Relaxed surfaces of SnWO4 (P213)

Miller indices refer to the conventional cell with roughly a = 7.3 Å. A slab's termination, or an adsorbate's site, needn't be the most stable one. Unless it was free, the lattice is the bulk crystal's, which may come from another functional.

A (100) slab (32 O, 8 Sn and 8 W atoms), relaxed in r2SCAN with the first 24 atoms held:
48
Lattice="7.3608 0 0 0 7.3608 0 0 0 30.1902" pbc="T T F"
O 4.676 1.653 11.779
O 2.027 6.997 12.41
W 1.205 1.205 12.62
Sn 2.484 4.877 12.612
O 5.14 5.901 12.874
O 0.364 4.676 13.068
O 6.997 0.995 13.442
O 2.221 2.221 13.636
Sn 4.877 1.197 13.898
W 6.155 4.886 13.89
O 5.333 3.316 14.1
O 2.685 5.333 14.731
O 6.366 5.708 15.459
O 1.653 0.364 16.09
Sn 1.197 2.484 16.292
W 2.475 6.155 16.3
O 5.901 1.459 16.554
O 3.316 2.685 16.748
O 4.045 6.366 17.123
O 1.459 5.14 17.316
W 4.886 2.475 17.57
Sn 6.164 6.164 17.579
O 5.708 4.045 17.78
O 0.995 2.027 18.411
O 2.615 5.304 7.634
O 1.534 0.34 8.821
Sn 1.166 2.432 8.919
W 2.404 6.146 9.113
O 5.975 1.558 9.24
O 3.306 2.624 9.403
O 4.013 6.44 9.931
W 4.878 2.502 10.213
O 1.428 5.103 10.175
O 5.614 4.124 10.474
Sn 5.952 6.22 10.588
O 0.979 2.048 11.073
O 4.659 1.632 19.117
Sn 2.271 4.821 19.602
O 1.933 6.917 19.716
W 1.198 1.179 19.977
O 5.109 5.939 20.015
O 0.332 4.602 20.26
O 6.987 1.056 20.787
O 2.294 2.123 20.95
W 6.085 4.895 21.077
Sn 4.846 1.249 21.271
O 5.214 3.341 21.369
O 6.296 5.738 22.557

A (211) slab (64 O, 16 Sn and 16 W atoms), relaxed in r2SCAN with the first 41 atoms held:
96
Lattice="10.4098 0 0 0 12.7493 0 0 0 28.3361" pbc="T T F"
O 4.759 8.114 11.695
O 5.935 10.794 11.837
Sn 1.693 0.691 11.878
Sn 0 9.191 11.951
O 2.064 7.217 12.092
Sn 7.807 2.177 12.403
W 7.807 6.338 12.403
O 7.807 8.097 12.403
O 3.514 12.364 12.392
O 9.499 5.785 12.537
O 6.166 0.806 12.813
W 3.5 7.804 12.921
W 5.205 12.053 12.869
O 4.74 3.864 13.122
Sn 0.91 4.941 13.38
O 8.983 0.806 13.619
O 0.539 11.467 13.594
O 6.846 5.785 13.801
O 3.068 9.306 13.781
O 1.873 1.535 13.876
O 4.029 6.544 14.069
O 8.254 10.794 14.308
W 9.512 12.053 14.424
O 5.205 11.467 14.527
O 9.964 3.864 14.7
O 0.73 6.544 14.842
Sn 6.898 9.191 14.883
Sn 5.205 4.941 14.956
O 7.269 2.967 15.097
W 2.602 2.088 15.408
O 2.602 3.847 15.408
O 8.719 8.114 15.397
Sn 2.602 10.676 15.408
O 4.294 1.535 15.542
O 0.961 9.306 15.818
W 8.705 3.554 15.926
W 0 7.804 15.874
O 9.945 12.364 16.127
Sn 6.115 0.691 16.385
O 5.744 7.217 16.599
O 3.778 9.306 16.624
Sn 0.985 0.513 7.612
O 0.661 6.924 7.695
O 9.2 9.153 7.799
O 1.866 9.661 8.162
O 8.301 6.501 8.518
W 9.693 7.66 8.507
O 9.687 12.455 8.504
O 0.736 2.23 8.866
Sn 6.947 4.94 8.94
O 2.188 12.347 9.088
O 7.063 11.386 9.271
O 8.687 3.747 9.426
W 2.531 10.587 9.442
O 4.286 10.246 9.548
Sn 2.181 6.677 9.73
W 10.381 3.475 9.903
O 0.88 5.012 9.917
W 8.592 12.002 9.86
O 10.376 7.909 10.204
Sn 6.106 9.406 10.225
O 5.696 3.124 10.519
O 3.638 5.096 10.685
O 8.297 0.708 10.838
O 7.047 5.739 10.902
O 9.299 10.718 10.876
O 1.724 10.095 10.963
O 3.012 2.313 11.298
W 4.262 3.598 11.41
O 10.367 2.881 11.551
O 8.25 5.11 16.748
O 1.662 1.549 16.792
O 7.125 9.977 16.887
O 9.22 2.341 17.064
O 2.993 6.532 17.164
Sn 1.761 4.77 17.37
W 4.244 7.783 17.39
O 4.598 12.244 17.385
O 10.397 7.182 17.498
O 5.783 2.247 17.854
Sn 7.48 6.517 18.044
Sn 0.077 0.218 18.1
O 1.871 11.665 18.08
O 3.382 3.933 18.344
W 7.668 10.734 18.426
O 7.206 12.416 18.405
O 9.422 10.765 18.538
O 6.058 5.077 18.59
W 5.091 3.563 18.843
W 3.479 12.111 18.764
O 4.62 8.057 19.104
O 3.324 0.891 19.53
O 6.895 9.87 19.834
O 4.079 10.849 19.934
O 5.177 3.182 20.503
Sn 5.149 9.327 20.821
